Relaxed point defects in Zn5Te4Se (P3m1)

Each is one defect in a periodic cell, named by the atoms that it adds and removes. Nearby atoms may have rearranged, and its site needn't be the most stable one. Unless it was free, the lattice is the bulk crystal's, which may come from another functional.

P in place of one Se atom (PSe7Te32Zn40, charge +1), relaxed in r2SCAN+rVV10:
80
Lattice="8.4617 0 0 4.2309 7.328 0 0 0 34.8023" pbc="T T T"
Zn 4.241 0.045 0.032
Zn 8.471 0.045 0.03
Zn 6.355 3.713 0.029
Zn 10.589 3.711 0.037
Te 8.417 0.003 2.63
Te 6.308 3.639 2.629
Te 10.536 3.652 2.641
Te 8.417 7.309 2.638
Zn 4.158 2.399 3.641
Zn 6.261 6.058 3.63
Zn 10.508 6.071 3.638
Zn 8.379 2.401 3.741
Se 4.253 2.484 6.042
P 8.494 2.499 6.01
Se 6.336 6.142 6.045
Se 10.592 6.142 6.044
Zn 4.25 0.053 6.669
Zn 8.514 0.242 6.679
Zn 6.559 3.675 6.673
Zn 10.47 3.65 6.669
Te 6.324 3.661 9.335
Te 10.563 3.664 9.332
Te 8.44 7.32 9.333
Te 12.67 7.322 9.338
Zn 4.172 2.406 10.299
Zn 8.404 2.41 10.307
Zn 6.289 6.075 10.299
Zn 10.52 6.075 10.302
Se 4.285 2.471 12.735
Se 8.516 2.473 12.742
Se 6.4 6.136 12.737
Se 10.628 6.139 12.738
Zn 0.075 0.044 13.436
Zn 4.303 0.044 13.439
Zn 2.19 3.708 13.436
Zn 6.421 3.708 13.437
Te 2.122 3.649 16.077
Te 6.354 3.648 16.077
Te 4.238 7.311 16.076
Te 8.469 7.313 16.079
Zn 4.225 2.413 17.005
Zn 8.457 2.41 17.002
Zn 6.341 6.075 17.003
Zn 10.573 6.076 17.004
Te 4.242 2.469 19.632
Te 8.472 2.468 19.63
Te 6.357 6.133 19.63
Te 10.588 6.134 19.631
Zn 4.251 0.04 20.56
Zn 8.482 0.04 20.56
Zn 6.367 3.704 20.56
Zn 10.597 3.705 20.559
Te 2.119 3.651 23.186
Te 6.35 3.651 23.187
Te 4.234 7.316 23.187
Te 8.466 7.316 23.187
Zn 4.224 2.413 24.128
Zn 8.455 2.413 24.129
Zn 6.339 6.077 24.128
Zn 10.57 6.077 24.128
Te 4.232 2.468 26.757
Te 8.462 2.467 26.757
Te 6.345 6.131 26.755
Te 10.578 6.132 26.757
Zn 4.239 0.038 27.695
Zn 8.471 0.039 27.699
Zn 6.356 3.703 27.699
Zn 10.587 3.703 27.697
Te 6.329 3.657 30.324
Te 10.562 3.659 30.321
Te 8.444 7.321 30.319
Te 12.674 7.322 30.324
Zn 4.199 2.42 31.262
Zn 8.432 2.422 31.262
Zn 6.314 6.086 31.261
Zn 10.543 6.086 31.262
Te 4.229 2.473 33.881
Te 8.46 2.475 33.879
Te 6.343 6.139 33.879
Te 10.574 6.137 33.881

P in place of one Se atom (PSe17Te72Zn90, charge -1), relaxed in r2SCAN+rVV10:
180
Lattice="12.6926 0 0 6.3463 10.9921 0 0 0 34.8023" pbc="T T T"
Zn 4.235 0.03 0.007
Zn 8.466 0.029 0.007
Zn 12.697 0.031 0.009
Zn 6.35 3.694 0.007
Zn 10.58 3.694 0.007
Zn 14.813 3.695 0.007
Zn 8.465 7.358 0.006
Zn 12.696 7.359 0.005
Zn 16.927 7.359 0.007
Te 2.114 3.642 2.628
Te 6.344 3.642 2.629
Te 10.573 3.642 2.628
Te 4.228 7.307 2.629
Te 8.458 7.307 2.628
Te 12.689 7.306 2.627
Te 6.343 10.974 2.63
Te 10.575 10.969 2.628
Te 14.805 10.969 2.628
Zn 4.227 2.413 3.576
Zn 8.456 2.413 3.576
Zn 12.688 2.418 3.578
Zn 6.341 6.078 3.578
Zn 10.571 6.079 3.576
Zn 14.803 6.079 3.575
Zn 8.456 9.743 3.576
Zn 12.688 9.741 3.578
Zn 16.918 9.743 3.576
Se 4.234 2.466 6.014
Se 8.458 2.466 6.015
Se 12.693 2.469 6.014
Se 6.347 6.131 6.017
Se 10.575 6.134 6.015
Se 14.808 6.136 6.014
Se 8.463 9.795 6.014
Se 12.691 9.795 6.018
Se 16.92 9.794 6.014
Zn 4.234 0.036 6.745
Zn 8.464 0.037 6.743
Zn 12.695 0.036 6.744
Zn 6.348 3.7 6.746
Zn 10.578 3.701 6.746
Zn 14.813 3.703 6.744
Zn 8.465 7.366 6.747
Zn 12.694 7.364 6.744
Zn 16.927 7.364 6.743
Te 12.681 0.007 9.361
Te 6.338 3.642 9.372
Te 10.582 3.632 9.362
Te 14.78 3.646 9.359
Te 4.224 7.315 9.37
Te 8.459 7.317 9.374
Te 12.686 7.309 9.369
Te 10.562 10.984 9.371
Te 14.798 10.973 9.368
Zn 4.201 2.437 10.312
Zn 8.462 2.42 10.315
Zn 6.338 6.082 10.309
Zn 10.571 6.067 10.312
Zn 14.803 6.074 10.314
Zn 12.673 9.749 10.31
Zn 8.433 9.764 10.314
Zn 16.923 9.757 10.312
Zn 12.683 2.422 10.421
P 12.718 2.452 12.709
Se 8.497 2.448 12.752
Se 4.229 2.46 12.751
Se 6.359 6.11 12.757
Se 10.597 6.089 12.753
Se 14.826 6.095 12.752
Se 8.459 9.79 12.753
Se 12.697 9.771 12.752
Se 16.947 9.795 12.751
Zn 4.229 0.029 13.414
Zn 8.485 0.015 13.414
Zn 12.713 0.218 13.387
Zn 6.375 3.645 13.421
Zn 10.787 3.576 13.385
Zn 14.656 3.575 13.38
Zn 12.718 7.313 13.412
Zn 8.509 7.354 13.419
Zn 16.92 7.362 13.422
Te 2.116 3.642 16.061
Te 6.347 3.63 16.075
Te 10.582 3.639 16.062
Te 4.231 7.304 16.076
Te 8.465 7.307 16.075
Te 12.693 7.302 16.069
Te 6.344 10.973 16.06
Te 10.578 10.967 16.072
Te 14.81 10.966 16.072
Zn 4.216 2.415 16.989
Zn 8.474 2.416 16.987
Zn 12.693 2.414 16.985
Zn 6.346 6.071 16.982
Zn 10.577 6.068 16.986
Zn 14.803 6.071 16.987
Zn 12.691 9.737 16.986
Zn 16.932 9.747 16.988
Zn 8.448 9.751 16.986
Te 4.236 2.465 19.633
Te 8.468 2.464 19.631
Te 12.696 2.464 19.632
Te 6.349 6.126 19.628
Te 10.579 6.126 19.631
Te 14.812 6.126 19.632
Te 8.466 9.793 19.629
Te 12.697 9.792 19.63
Te 16.931 9.794 19.631
Zn 8.469 0.028 20.549
Zn 8.466 7.356 20.55
Zn 12.697 7.355 20.548
Zn 4.236 0.029 20.55
Zn 12.7 0.031 20.551
Zn 6.354 3.691 20.551
Zn 10.585 3.69 20.552
Zn 14.812 3.691 20.551
Zn 16.929 7.357 20.55
Te 2.116 3.641 23.191
Te 6.347 3.638 23.19
Te 10.576 3.641 23.193
Te 4.233 7.304 23.191
Te 8.461 7.304 23.19
Te 12.693 7.307 23.188
Te 6.346 10.969 23.191
Te 10.577 10.969 23.189
Te 14.807 10.968 23.188
Zn 4.228 2.412 24.113
Zn 8.46 2.412 24.114
Zn 12.69 2.413 24.113
Zn 6.344 6.075 24.115
Zn 10.576 6.078 24.112
Zn 14.805 6.077 24.111
Zn 8.459 9.741 24.113
Zn 12.69 9.742 24.114
Zn 16.921 9.741 24.112
Te 12.694 2.467 26.75
Te 10.58 6.131 26.75
Te 14.809 6.131 26.748
Te 16.926 9.793 26.75
Te 4.231 2.466 26.75
Te 8.465 2.466 26.75
Te 6.347 6.129 26.752
Te 8.463 9.792 26.75
Te 12.694 9.798 26.751
Zn 4.233 0.032 27.681
Zn 8.467 0.031 27.681
Zn 12.696 0.032 27.678
Zn 6.35 3.693 27.679
Zn 10.581 3.696 27.68
Zn 14.811 3.697 27.68
Zn 8.465 7.357 27.679
Zn 12.696 7.362 27.679
Zn 16.926 7.359 27.68
Te 2.115 3.638 30.311
Te 6.345 3.636 30.311
Te 10.578 3.638 30.312
Te 4.231 7.303 30.31
Te 8.462 7.304 30.31
Te 12.692 7.303 30.31
Te 6.346 10.968 30.309
Te 10.577 10.966 30.311
Te 14.808 10.967 30.312
Zn 4.228 2.409 31.245
Zn 8.459 2.41 31.246
Zn 12.69 2.41 31.247
Zn 6.344 6.073 31.243
Zn 10.574 6.073 31.245
Zn 14.805 6.074 31.244
Zn 8.458 9.738 31.245
Zn 12.69 9.737 31.245
Zn 16.922 9.738 31.245
Te 4.233 2.465 33.871
Te 8.463 2.465 33.872
Te 12.694 2.466 33.873
Te 6.347 6.129 33.87
Te 10.579 6.13 33.871
Te 14.81 6.13 33.871
Te 8.464 9.794 33.872
Te 12.695 9.794 33.87
Te 16.927 9.794 33.871

P in place of one Se atom (PSe17Te72Zn90, atomic moments summing to 0.7 μB), relaxed in r2SCAN+rVV10:
180
Lattice="12.6926 0 0 6.3463 10.9921 0 0 0 34.8023" pbc="T T T"
Zn 4.236 0.032 0.009
Zn 8.468 0.031 0.009
Zn 12.699 0.032 0.011
Zn 6.352 3.696 0.009
Zn 10.582 3.697 0.01
Zn 14.813 3.697 0.01
Zn 8.466 7.36 0.009
Zn 12.698 7.362 0.007
Zn 16.929 7.36 0.009
Te 2.116 3.644 2.629
Te 6.344 3.644 2.628
Te 10.573 3.645 2.63
Te 4.229 7.308 2.628
Te 8.457 7.308 2.629
Te 12.689 7.307 2.627
Te 6.345 10.975 2.63
Te 10.576 10.969 2.628
Te 14.806 10.969 2.629
Zn 4.228 2.412 3.575
Zn 8.455 2.413 3.574
Zn 12.687 2.418 3.575
Zn 6.34 6.078 3.578
Zn 10.57 6.082 3.576
Zn 14.802 6.081 3.574
Zn 8.457 9.743 3.576
Zn 12.688 9.741 3.578
Zn 16.919 9.743 3.575
Se 4.235 2.47 6.017
Se 8.462 2.469 6.016
Se 12.695 2.471 6.014
Se 6.348 6.134 6.021
Se 10.578 6.137 6.018
Se 14.811 6.137 6.016
Se 8.466 9.797 6.019
Se 12.695 9.797 6.022
Se 16.924 9.797 6.017
Zn 4.235 0.038 6.739
Zn 8.467 0.038 6.736
Zn 12.698 0.037 6.737
Zn 6.351 3.701 6.738
Zn 10.581 3.702 6.737
Zn 14.814 3.703 6.737
Zn 8.465 7.366 6.742
Zn 12.697 7.364 6.736
Zn 16.928 7.366 6.738
Te 12.685 0.013 9.361
Te 6.343 3.647 9.371
Te 10.583 3.642 9.361
Te 14.782 3.648 9.363
Te 4.228 7.321 9.37
Te 8.46 7.324 9.375
Te 12.689 7.312 9.368
Te 10.569 10.988 9.371
Te 14.802 10.978 9.368
Zn 4.201 2.437 10.315
Zn 8.461 2.422 10.317
Zn 6.337 6.084 10.311
Zn 10.569 6.072 10.313
Zn 14.802 6.076 10.315
Zn 12.677 9.75 10.312
Zn 8.433 9.769 10.315
Zn 16.924 9.76 10.315
Zn 12.672 2.427 10.425
P 12.724 2.466 12.712
Se 4.241 2.469 12.754
Se 8.509 2.466 12.754
Se 6.376 6.123 12.759
Se 10.614 6.108 12.754
Se 14.835 6.103 12.754
Se 8.474 9.798 12.756
Se 12.721 9.792 12.755
Se 16.967 9.799 12.753
Zn 4.246 0.031 13.407
Zn 8.519 0.034 13.412
Zn 12.73 0.23 13.382
Zn 10.793 3.598 13.385
Zn 14.667 3.584 13.382
Zn 6.385 3.666 13.42
Zn 12.733 7.342 13.408
Zn 8.528 7.365 13.423
Zn 16.936 7.36 13.421
Te 2.121 3.644 16.062
Te 6.352 3.637 16.077
Te 10.587 3.643 16.063
Te 4.237 7.308 16.077
Te 8.47 7.312 16.078
Te 12.699 7.304 16.07
Te 6.349 10.977 16.058
Te 10.583 10.968 16.069
Te 14.816 10.97 16.072
Zn 4.218 2.414 16.994
Zn 8.472 2.415 16.994
Zn 12.693 2.413 16.995
Zn 6.347 6.074 16.992
Zn 10.577 6.069 16.995
Zn 14.806 6.069 16.996
Zn 12.693 9.738 16.994
Zn 16.932 9.747 16.994
Zn 8.448 9.752 16.993
Te 4.24 2.464 19.633
Te 8.47 2.465 19.633
Te 12.702 2.468 19.636
Te 6.353 6.129 19.632
Te 10.584 6.127 19.634
Te 14.816 6.129 19.635
Te 8.471 9.792 19.633
Te 12.701 9.793 19.633
Te 16.936 9.796 19.633
Zn 4.242 0.031 20.562
Zn 8.475 0.03 20.559
Zn 12.708 0.034 20.56
Zn 6.358 3.695 20.561
Zn 10.591 3.692 20.561
Zn 14.82 3.695 20.561
Zn 8.473 7.358 20.561
Zn 12.703 7.358 20.56
Zn 16.935 7.36 20.561
Te 2.118 3.64 23.198
Te 6.348 3.639 23.197
Te 10.578 3.64 23.198
Te 4.234 7.304 23.197
Te 8.463 7.304 23.197
Te 12.695 7.308 23.196
Te 6.348 10.969 23.196
Te 10.579 10.968 23.197
Te 14.81 10.968 23.194
Zn 4.228 2.41 24.127
Zn 8.459 2.41 24.128
Zn 12.69 2.411 24.126
Zn 6.344 6.073 24.128
Zn 10.575 6.075 24.125
Zn 14.805 6.075 24.124
Zn 8.459 9.739 24.127
Zn 12.691 9.741 24.128
Zn 16.921 9.739 24.126
Te 4.233 2.468 26.759
Te 8.465 2.467 26.76
Te 12.695 2.468 26.759
Te 6.348 6.131 26.76
Te 10.581 6.133 26.757
Te 14.81 6.132 26.757
Te 8.463 9.794 26.759
Te 12.694 9.8 26.761
Te 16.926 9.795 26.759
Zn 4.234 0.035 27.693
Zn 8.468 0.034 27.692
Zn 12.697 0.034 27.692
Zn 6.352 3.697 27.692
Zn 10.582 3.699 27.691
Zn 14.813 3.699 27.691
Zn 8.467 7.361 27.69
Zn 12.698 7.364 27.691
Zn 16.928 7.362 27.691
Te 2.114 3.642 30.317
Te 6.347 3.64 30.318
Te 10.578 3.642 30.317
Te 4.231 7.306 30.316
Te 8.462 7.306 30.316
Te 12.692 7.309 30.317
Te 6.346 10.971 30.318
Te 10.575 10.972 30.318
Te 14.809 10.972 30.317
Zn 6.343 6.076 31.25
Zn 4.227 2.414 31.253
Zn 8.46 2.413 31.253
Zn 12.69 2.413 31.254
Zn 10.575 6.077 31.251
Zn 14.804 6.077 31.251
Zn 8.458 9.74 31.253
Zn 12.689 9.743 31.252
Zn 16.92 9.74 31.252
Te 4.233 2.467 33.874
Te 8.465 2.466 33.874
Te 12.695 2.468 33.875
Te 6.348 6.13 33.871
Te 10.58 6.131 33.873
Te 14.81 6.132 33.872
Te 8.465 9.795 33.875
Te 12.695 9.797 33.872
Te 16.928 9.796 33.874

Ag in place of one Zn atom (AgSe8Te32Zn39, charge -1), loosely relaxed in r2SCAN+rVV10:
80
Lattice="8.4617 0 0 4.2309 7.328 0 0 0 34.8023" pbc="T T T"
Zn 4.241 0.033 0.021
Zn 8.473 0.034 0.022
Zn 6.358 3.698 0.023
Zn 10.587 3.698 0.021
Te 2.106 3.646 2.627
Te 6.343 3.645 2.631
Te 4.223 7.309 2.629
Te 8.456 7.304 2.628
Zn 4.215 2.41 3.572
Zn 8.448 2.408 3.591
Zn 6.328 6.075 3.59
Zn 10.565 6.074 3.589
Se 4.228 2.463 5.991
Se 8.456 2.461 6.011
Se 6.338 6.13 6.009
Se 10.578 6.13 6.009
Zn 4.24 0.041 6.738
Zn 6.352 3.704 6.746
Zn 10.59 3.702 6.738
Zn 8.472 0.042 6.8
Te 2.1 3.637 9.329
Te 6.306 3.634 9.339
Te 8.436 7.32 9.328
Te 12.666 7.309 9.396
Zn 4.189 2.407 10.335
Zn 8.426 2.446 10.31
Zn 6.341 6.058 10.309
Zn 10.508 6.059 10.302
Se 8.474 2.575 12.698
Se 6.443 6.046 12.7
Se 10.523 6.071 12.695
Se 4.239 2.429 12.755
Ag 0.065 0.063 13.437
Zn 6.418 3.704 13.413
Zn 10.57 3.709 13.383
Zn 8.483 7.269 13.383
Te 2.11 3.642 16.064
Te 6.356 3.639 16.083
Te 8.463 7.29 16.063
Te 4.233 7.298 16.195
Zn 4.223 2.404 16.949
Zn 8.459 2.401 17.008
Zn 6.339 6.071 17.007
Zn 10.575 6.071 17.005
Te 4.237 2.46 19.627
Te 8.472 2.478 19.67
Te 6.364 6.125 19.667
Te 10.573 6.122 19.665
Zn 8.472 0.033 20.541
Zn 4.243 0.036 20.564
Zn 2.136 3.694 20.563
Zn 6.352 3.695 20.557
Te 2.125 3.638 23.215
Te 6.347 3.64 23.211
Te 4.235 7.307 23.204
Te 8.466 7.308 23.216
Zn 4.229 2.406 24.141
Zn 8.46 2.408 24.126
Zn 6.342 6.072 24.126
Zn 10.575 6.071 24.127
Te 4.235 2.463 26.781
Te 8.466 2.462 26.771
Te 6.351 6.127 26.771
Te 10.582 6.128 26.773
Zn 4.242 0.032 27.702
Zn 8.473 0.033 27.701
Zn 6.358 3.697 27.702
Zn 10.585 3.698 27.701
Te 2.115 3.65 30.332
Te 6.347 3.65 30.332
Te 4.231 7.314 30.33
Te 8.462 7.314 30.332
Zn 4.224 2.415 31.265
Zn 8.455 2.414 31.265
Zn 6.339 6.079 31.264
Zn 10.57 6.079 31.265
Te 4.235 2.464 33.883
Te 8.465 2.464 33.882
Te 6.35 6.127 33.882
Te 10.581 6.129 33.883

Ag in place of one Zn atom (AgSe8Te32Zn39, charge +1), loosely relaxed in r2SCAN+rVV10:
80
Lattice="8.4617 0 0 4.2309 7.328 0 0 0 34.8023" pbc="T T T"
Zn 0.042 0.045 0.034
Zn 4.272 0.047 0.057
Zn 2.167 3.701 0.058
Zn 6.366 3.698 0.061
Te 4.227 7.308 2.643
Te 2.118 3.644 2.659
Te 6.34 3.641 2.662
Te 8.459 7.313 2.658
Zn 4.214 2.408 3.618
Zn 8.447 2.404 3.601
Zn 6.326 6.072 3.602
Zn 10.561 6.072 3.605
Se 4.225 2.466 6.043
Se 8.456 2.465 6.031
Se 6.341 6.13 6.032
Se 10.571 6.13 6.034
Zn 4.236 0.04 6.747
Zn 8.467 0.04 6.745
Zn 6.352 3.704 6.746
Zn 10.581 3.705 6.747
Te 6.319 3.644 9.37
Te 10.55 3.644 9.37
Te 8.434 7.308 9.371
Te 12.665 7.308 9.369
Zn 4.194 2.412 10.3
Zn 8.424 2.412 10.298
Zn 6.308 6.076 10.298
Zn 10.54 6.076 10.298
Se 4.246 2.454 12.744
Se 8.477 2.453 12.742
Se 6.361 6.117 12.742
Se 10.593 6.118 12.741
Zn 0.031 0.024 13.429
Zn 4.262 0.023 13.429
Zn 2.145 3.689 13.428
Zn 6.378 3.688 13.433
Te 2.111 3.639 16.071
Te 6.347 3.637 16.076
Te 4.23 7.299 16.073
Te 8.461 7.295 16.072
Zn 4.22 2.401 16.97
Zn 8.454 2.402 16.991
Zn 6.336 6.068 16.99
Zn 10.571 6.069 16.992
Te 4.24 2.459 19.602
Te 8.472 2.454 19.624
Te 6.344 6.129 19.623
Te 10.582 6.123 19.626
Zn 4.241 0.036 20.532
Zn 2.139 3.689 20.534
Zn 6.361 3.695 20.518
Zn 8.471 0.032 20.57
Te 6.321 3.624 23.139
Te 2.11 3.617 23.158
Te 4.221 7.298 23.196
Te 8.444 7.311 23.158
Zn 4.213 2.401 24.124
Zn 8.423 2.424 24.102
Zn 6.341 6.032 24.097
Zn 10.534 6.046 24.075
Te 8.472 2.518 26.693
Te 6.414 6.086 26.693
Te 10.53 6.085 26.681
Te 4.262 2.471 26.752
Ag 0.02 0.022 27.748
Zn 4.269 0.047 27.715
Zn 2.15 3.694 27.713
Zn 6.423 3.716 27.708
Te 6.354 3.65 30.328
Te 2.111 3.65 30.324
Te 8.463 7.301 30.323
Te 4.245 7.312 30.433
Zn 4.218 2.406 31.264
Zn 8.437 2.408 31.321
Zn 6.329 6.056 31.322
Zn 10.563 6.067 31.31
Te 4.249 2.461 33.878
Te 8.482 2.486 33.922
Te 6.381 6.122 33.921
Te 10.592 6.124 33.908

Ag in place of one Zn atom (AgSe8Te32Zn39, atomic moments summing to 0.7 μB), loosely relaxed in r2SCAN+rVV10:
80
Lattice="8.4617 0 0 4.2309 7.328 0 0 0 34.8023" pbc="T T T"
Zn 0.018 0.033 0.013
Zn 4.249 0.039 0.041
Zn 2.141 3.694 0.039
Zn 6.353 3.695 0.04
Te 4.222 7.307 2.643
Te 2.117 3.638 2.659
Te 6.338 3.641 2.658
Te 8.456 7.311 2.661
Zn 4.221 2.408 3.602
Zn 8.451 2.407 3.58
Zn 6.328 6.077 3.579
Zn 10.565 6.072 3.583
Se 4.226 2.465 6.042
Se 8.457 2.464 6.027
Se 6.341 6.129 6.026
Se 10.573 6.129 6.029
Zn 4.237 0.038 6.735
Zn 8.468 0.039 6.733
Zn 6.354 3.704 6.734
Zn 10.582 3.705 6.737
Te 6.32 3.645 9.367
Te 10.551 3.644 9.368
Te 8.436 7.308 9.367
Te 12.667 7.309 9.365
Zn 4.196 2.413 10.3
Zn 8.426 2.413 10.3
Zn 6.311 6.077 10.3
Zn 10.543 6.077 10.299
Se 4.246 2.452 12.743
Se 8.477 2.451 12.742
Se 6.361 6.116 12.742
Se 10.593 6.116 12.742
Zn 0.031 0.023 13.442
Zn 4.262 0.023 13.442
Zn 2.145 3.688 13.442
Zn 6.379 3.688 13.443
Te 2.114 3.636 16.077
Te 6.349 3.637 16.078
Te 4.23 7.299 16.077
Te 8.462 7.296 16.077
Zn 4.226 2.403 16.993
Zn 8.456 2.402 17.006
Zn 6.338 6.069 17.006
Zn 10.572 6.068 17.006
Te 4.241 2.457 19.615
Te 8.469 2.456 19.63
Te 6.345 6.128 19.631
Te 10.585 6.122 19.631
Zn 4.241 0.03 20.545
Zn 2.135 3.687 20.546
Zn 6.357 3.694 20.538
Zn 8.468 0.031 20.58
Te 2.122 3.629 23.164
Te 6.327 3.63 23.151
Te 4.234 7.309 23.197
Te 8.457 7.318 23.165
Zn 4.224 2.409 24.135
Zn 8.441 2.436 24.1
Zn 6.353 6.049 24.097
Zn 10.56 6.064 24.078
Te 8.467 2.513 26.69
Te 6.407 6.075 26.692
Te 10.525 6.088 26.689
Te 4.251 2.47 26.762
Zn 4.248 0.039 27.707
Zn 6.417 3.702 27.703
Zn 10.591 3.693 27.702
Ag 0.035 0.028 27.763
Te 2.115 3.645 30.322
Te 6.359 3.649 30.33
Te 8.466 7.303 30.321
Te 4.237 7.305 30.457
Zn 4.228 2.41 31.249
Zn 8.452 2.411 31.305
Zn 6.343 6.066 31.303
Zn 10.566 6.066 31.297
Te 4.24 2.461 33.882
Te 8.469 2.478 33.923
Te 6.368 6.122 33.919
Te 10.577 6.122 33.912

Sn in place of one Te atom (Se8SnTe31Zn40, charge -2), loosely relaxed in r2SCAN+rVV10:
80
Lattice="8.4617 0 0 4.2309 7.328 0 0 0 34.8023" pbc="T T T"
Zn 4.242 0.032 0.024
Zn 8.473 0.032 0.023
Zn 6.361 3.698 0.025
Zn 10.585 3.698 0.024
Te 2.108 3.643 2.655
Te 6.343 3.643 2.655
Te 4.226 7.306 2.653
Te 8.457 7.304 2.655
Zn 4.218 2.408 3.593
Zn 8.449 2.408 3.598
Zn 6.333 6.073 3.598
Zn 10.566 6.073 3.598
Se 4.23 2.463 6.024
Se 8.461 2.463 6.027
Se 6.345 6.128 6.028
Se 10.577 6.128 6.027
Zn 4.24 0.034 6.71
Zn 8.47 0.034 6.712
Zn 6.356 3.698 6.708
Zn 10.586 3.698 6.709
Te 6.322 3.647 9.345
Te 10.548 3.647 9.347
Te 8.434 7.307 9.347
Te 12.666 7.31 9.349
Zn 4.194 2.414 10.288
Zn 8.423 2.413 10.304
Zn 6.307 6.077 10.304
Zn 10.541 6.079 10.302
Se 4.257 2.46 12.709
Se 8.485 2.457 12.727
Se 6.368 6.122 12.727
Se 10.597 6.121 12.725
Zn 0.038 0.03 13.472
Zn 4.271 0.037 13.453
Zn 2.163 3.691 13.452
Zn 6.386 3.693 13.453
Te 2.123 3.628 16.055
Te 6.344 3.636 16.059
Te 4.222 7.295 16.074
Te 8.456 7.316 16.055
Zn 8.453 2.412 17.034
Zn 6.346 6.064 17.036
Zn 10.539 6.055 17.03
Zn 4.227 2.408 17.065
Te 8.481 2.438 19.612
Te 6.337 6.138 19.614
Te 10.584 6.126 19.609
Te 4.254 2.472 19.661
Zn 4.243 0.014 20.583
Zn 6.408 3.714 20.612
Zn 10.579 3.704 20.594
Zn 8.464 0.026 20.721
Te 6.387 3.662 23.228
Te 10.547 3.66 23.203
Sn 4.211 7.284 23.227
Te 8.456 7.285 23.191
Zn 4.228 2.418 24.008
Zn 8.438 2.282 24.07
Zn 6.222 6.115 24.074
Zn 10.636 6.117 24.09
Te 4.239 2.46 26.73
Te 8.473 2.491 26.781
Te 6.377 6.113 26.778
Te 10.574 6.123 26.781
Zn 0.027 0.038 27.615
Zn 4.243 0.032 27.683
Zn 2.134 3.696 27.682
Zn 6.358 3.693 27.685
Te 4.231 7.312 30.32
Te 2.124 3.641 30.355
Te 6.343 3.646 30.354
Te 8.462 7.318 30.358
Zn 8.457 2.409 31.246
Zn 6.333 6.082 31.248
Zn 10.576 6.077 31.248
Zn 4.228 2.414 31.274
Te 4.236 2.466 33.919
Te 8.466 2.462 33.901
Te 6.351 6.128 33.903
Te 10.582 6.127 33.904

Sn in place of one Te atom (Se8SnTe31Zn40), relaxed in r2SCAN+rVV10:
80
Lattice="8.4617 0 0 4.2309 7.328 0 0 0 34.8023" pbc="T T T"
Zn 4.244 0.03 0.045
Zn 8.465 0.037 0.025
Zn 6.351 3.701 0.041
Zn 10.591 3.696 0.02
Te 2.113 3.642 2.643
Te 4.224 7.308 2.645
Te 6.34 3.645 2.658
Te 8.46 7.304 2.66
Zn 4.218 2.409 3.585
Zn 8.451 2.409 3.579
Zn 6.331 6.076 3.582
Zn 10.569 6.069 3.586
Se 4.229 2.464 6.026
Se 8.465 2.464 6.02
Se 6.346 6.13 6.022
Se 10.578 6.126 6.025
Zn 4.243 0.037 6.726
Zn 8.473 0.038 6.725
Zn 6.36 3.702 6.718
Zn 10.588 3.702 6.733
Te 6.331 3.645 9.344
Te 2.101 3.633 9.361
Te 8.45 7.294 9.354
Te 12.674 7.307 9.352
Zn 4.219 2.401 10.271
Zn 8.43 2.41 10.284
Zn 6.318 6.075 10.281
Zn 10.561 6.068 10.292
Se 4.285 2.453 12.71
Se 8.486 2.453 12.722
Se 6.383 6.123 12.719
Se 10.62 6.112 12.732
Zn 0.063 0.03 13.443
Zn 4.284 0.028 13.416
Zn 2.172 3.67 13.393
Zn 6.402 3.701 13.442
Te 2.158 3.57 16.019
Te 8.499 7.308 16.048
Te 6.369 3.691 16.079
Te 4.26 7.313 16.072
Zn 10.6 6.008 16.877
Zn 4.285 2.407 17.004
Zn 8.46 2.43 16.988
Zn 6.377 6.121 17.045
Te 10.681 5.994 19.485
Te 4.303 2.431 19.634
Te 8.468 2.472 19.604
Te 6.432 6.182 19.674
Zn 4.243 7.314 20.511
Zn 8.675 7.299 20.491
Zn 2.154 3.626 20.551
Zn 6.379 3.736 20.578
Sn 7.842 0.418 22.961
Te 9.137 7.251 23.139
Te 2.195 3.346 23.196
Te 6.345 3.985 23.221
Zn 4.457 2.357 24.091
Zn 8.321 2.521 24.297
Zn 5.042 5.952 24.288
Zn 10.87 5.642 24.366
Te 4.251 2.451 26.744
Te 6.271 6.188 26.678
Te 8.429 2.51 26.882
Te 10.562 6.073 26.896
Zn 4.188 0.04 27.679
Zn 6.31 3.784 27.725
Zn 8.462 0.041 27.773
Zn 2.148 3.637 27.783
Te 8.434 7.305 30.319
Te 8.436 0 30.384
Te 2.116 3.622 30.392
Te 6.319 3.678 30.353
Zn 4.229 2.399 31.294
Zn 8.421 2.437 31.291
Zn 6.315 6.098 31.306
Zn 10.542 6.075 31.27
Te 4.241 2.454 33.91
Te 8.456 2.474 33.911
Te 6.35 6.135 33.919
Te 10.575 6.127 33.896
